Relaxed structures from a DFT study of these cases:
- H2O adsorbed on a full inhibitor layer of aniline (bound by aniline → C6H6N* + ½ H2; 4.5 per nm²) on bare TiN(100)
- the reaction C6H6N* + H2O → aniline + OH* at a full inhibitor layer of aniline (bound by aniline → C6H6N* + ½ H2; 4.5 per nm²) on bare TiN(100)

They can include metastable forms and reference structures, such as a clean host or a free molecule. Learned potentials proposed many of the starting structures, and made any amorphous part.

A slab (C42H43N87OTi80), relaxed in r2SCAN+rVV10 with the first 80 atoms held:
253
Lattice="13.3585 0 0 0 13.3585 0 0 0 27.5" pbc="T T F"
N 0 0 6
N 6.679 0 6
Ti 4.676 0.668 6
Ti 11.355 0.668 6
N 2.672 1.336 6
N 9.351 1.336 6
Ti 0.668 2.004 6
Ti 7.347 2.004 6
N 5.343 2.672 6
N 12.023 2.672 6
Ti 3.34 3.34 6
Ti 10.019 3.34 6
N 1.336 4.008 6
N 8.015 4.008 6
Ti 6.011 4.676 6
Ti 12.691 4.676 6
N 4.008 5.343 6
N 10.687 5.343 6
Ti 2.004 6.011 6
Ti 8.683 6.011 6
N 0 6.679 6
N 6.679 6.679 6
Ti 4.676 7.347 6
Ti 11.355 7.347 6
N 2.672 8.015 6
N 9.351 8.015 6
Ti 0.668 8.683 6
Ti 7.347 8.683 6
N 5.343 9.351 6
N 12.023 9.351 6
Ti 3.34 10.019 6
Ti 10.019 10.019 6
N 1.336 10.687 6
N 8.015 10.687 6
Ti 6.011 11.355 6
Ti 12.691 11.355 6
N 4.008 12.023 6
N 10.687 12.023 6
Ti 2.004 12.691 6
Ti 8.683 12.691 6
Ti 0 0 8.112
Ti 6.679 0 8.112
N 4.676 0.668 8.112
N 11.355 0.668 8.112
Ti 2.672 1.336 8.112
Ti 9.351 1.336 8.112
N 0.668 2.004 8.112
N 7.347 2.004 8.112
Ti 5.343 2.672 8.112
Ti 12.023 2.672 8.112
N 3.34 3.34 8.112
N 10.019 3.34 8.112
Ti 1.336 4.008 8.112
Ti 8.015 4.008 8.112
N 6.011 4.676 8.112
N 12.691 4.676 8.112
Ti 4.008 5.343 8.112
Ti 10.687 5.343 8.112
N 2.004 6.011 8.112
N 8.683 6.011 8.112
Ti 0 6.679 8.112
Ti 6.679 6.679 8.112
N 4.676 7.347 8.112
N 11.355 7.347 8.112
Ti 2.672 8.015 8.112
Ti 9.351 8.015 8.112
N 0.668 8.683 8.112
N 7.347 8.683 8.112
Ti 5.343 9.351 8.112
Ti 12.023 9.351 8.112
N 3.34 10.019 8.112
N 10.019 10.019 8.112
Ti 1.336 10.687 8.112
Ti 8.015 10.687 8.112
N 6.011 11.355 8.112
N 12.691 11.355 8.112
Ti 4.008 12.023 8.112
Ti 10.687 12.023 8.112
N 2.004 12.691 8.112
N 8.683 12.691 8.112
Ti 4.71 0.649 10.231
Ti 11.377 0.651 10.227
N 2.681 1.328 10.242
N 9.359 1.337 10.244
Ti 0.673 2.006 10.232
Ti 7.351 2.003 10.226
N 5.338 2.681 10.241
N 12.017 2.676 10.241
Ti 3.308 3.351 10.226
Ti 9.989 3.351 10.233
Ti 6.051 4.694 10.228
Ti 12.731 4.682 10.225
Ti 1.969 6.001 10.223
Ti 8.655 6.005 10.222
Ti 11.38 7.322 10.211
Ti 4.696 7.363 10.225
N 2.675 8.009 10.247
Ti 0.673 8.692 10.224
Ti 7.308 8.663 10.22
N 12.025 9.356 10.231
Ti 3.351 10.021 10.232
Ti 10.023 10.03 10.237
N 8.016 10.681 10.241
Ti 6.012 11.343 10.225
Ti 12.726 11.376 10.219
N 4.002 12.025 10.246
N 10.684 12.026 10.241
Ti 1.971 12.68 10.227
Ti 8.648 12.717 10.22
N 0.003 0.009 10.258
N 1.338 4.002 10.253
N 8.016 4.004 10.255
N 10.687 5.339 10.255
N 4.008 5.35 10.251
N 0.001 6.686 10.251
N 6.676 6.68 10.258
N 9.35 8.014 10.251
N 5.339 9.352 10.262
N 1.347 10.682 10.253
N 6.678 13.356 10.253
Ti 2.666 1.345 12.227
Ti 5.354 2.662 12.223
Ti 12.034 2.666 12.223
Ti 3.993 5.338 12.236
Ti 9.366 8.026 12.234
Ti 12.023 9.346 12.213
Ti 8.021 10.695 12.227
Ti 10.679 12.024 12.242
N 11.336 0.672 12.338
Ti 9.341 1.336 12.259
N 0.672 2 12.341
N 7.343 1.987 12.308
N 10.036 3.342 12.343
N 5.995 4.683 12.33
N 12.683 4.672 12.316
Ti 10.682 5.345 12.274
N 2.008 6.02 12.336
N 8.704 6.014 12.332
N 4.648 7.341 12.312
N 11.331 7.356 12.288
Ti 2.658 8.024 12.254
N 0.67 8.683 12.303
N 7.365 8.691 12.329
N 3.352 10.021 12.312
N 6.012 11.35 12.295
N 12.691 11.359 12.302
Ti 4.022 12.022 12.255
N 2.02 12.699 12.341
N 8.697 12.689 12.343
N 4.673 0.679 12.353
N 3.355 3.338 12.356
N 10.023 10.018 12.394
Ti 6.671 0 12.532
Ti 1.353 4 12.532
Ti 8.032 4.001 12.503
Ti 6.666 6.66 12.498
Ti 13.349 6.666 12.457
Ti 1.351 10.69 12.5
Ti 13.339 13.354 12.501
Ti 5.353 9.355 12.593
H 11.544 11.385 14.269
H 9.878 2.125 14.408
N 7.853 3.847 14.448
N 13.104 6.81 14.435
H 3.115 8.655 14.389
O 5.368 9.395 14.397
N 13.275 0.065 14.51
N 1.268 4.099 14.49
N 6.622 6.809 14.469
N 1.263 10.582 14.457
H 4.079 13.044 14.524
N 6.738 13.146 14.492
H 2.932 2.001 14.67
H 5.022 4.652 14.695
H 0.795 4.98 14.728
H 7.11 7.673 14.69
H 7.279 4.589 14.839
H 0.213 7.65 14.769
H 0.739 11.366 14.837
H 0.559 0.752 14.902
H 11.907 4.503 14.918
H 7.673 13.291 14.868
C 11.894 6.649 15.074
H 4.939 9.946 15.063
C 9.148 1.947 15.199
C 11.33 5.369 15.232
C 2.364 8.547 15.173
C 11.593 11.827 15.259
C 4.564 12.398 15.255
C 8.087 2.86 15.363
C 1.442 9.592 15.385
C 5.965 12.45 15.381
H 11.607 8.742 15.484
C 12.528 12.856 15.508
C 2.423 2.265 15.598
C 1.557 3.378 15.612
C 5.099 5.269 15.588
C 5.905 6.426 15.568
C 11.176 7.75 15.585
H 3.202 6.721 15.884
H 10.266 0.339 16.035
C 10.159 5.201 15.965
H 10.128 10.481 16.03
H 2.714 11.69 16.05
C 2.489 7.507 16.08
C 9.421 0.992 16.17
H 9.811 4.199 16.167
C 3.789 11.675 16.156
C 9.978 7.568 16.26
C 10.841 11.259 16.279
C 7.323 2.762 16.544
C 9.465 6.289 16.47
C 6.544 11.739 16.456
C 0.717 9.58 16.594
H 7.622 11.772 16.575
H 3.462 0.779 16.733
H 6.519 3.468 16.702
H 9.451 8.43 16.659
C 2.757 1.599 16.771
H 3.894 3.942 16.755
C 4.477 4.853 16.761
C 5.984 7.176 16.764
H 6.558 8.097 16.753
H 0.029 10.392 16.8
C 1.018 3.759 16.863
H 0.35 4.614 16.896
C 12.684 13.254 16.857
H 8.547 6.146 17.027
H 0.039 0.679 17.09
C 1.721 7.478 17.237
C 4.377 10.954 17.189
C 8.643 0.897 17.316
C 5.766 11.005 17.331
C 7.592 1.794 17.493
C 0.851 8.536 17.495
C 11.011 11.664 17.595
C 4.605 5.581 17.935
H 1.823 6.657 17.935
C 5.351 6.76 17.919
H 3.766 10.37 17.865
C 11.947 12.664 17.868
C 2.224 1.998 17.992
C 1.347 3.082 18.022
H 8.87 0.151 18.066
H 6.245 10.456 18.135
H 6.977 1.743 18.385
H 0.26 8.546 18.404
H 10.434 11.213 18.393
H 4.118 5.244 18.842
H 5.438 7.36 18.818
H 2.493 1.475 18.901
H 12.098 12.997 18.889
H 0.919 3.406 18.964
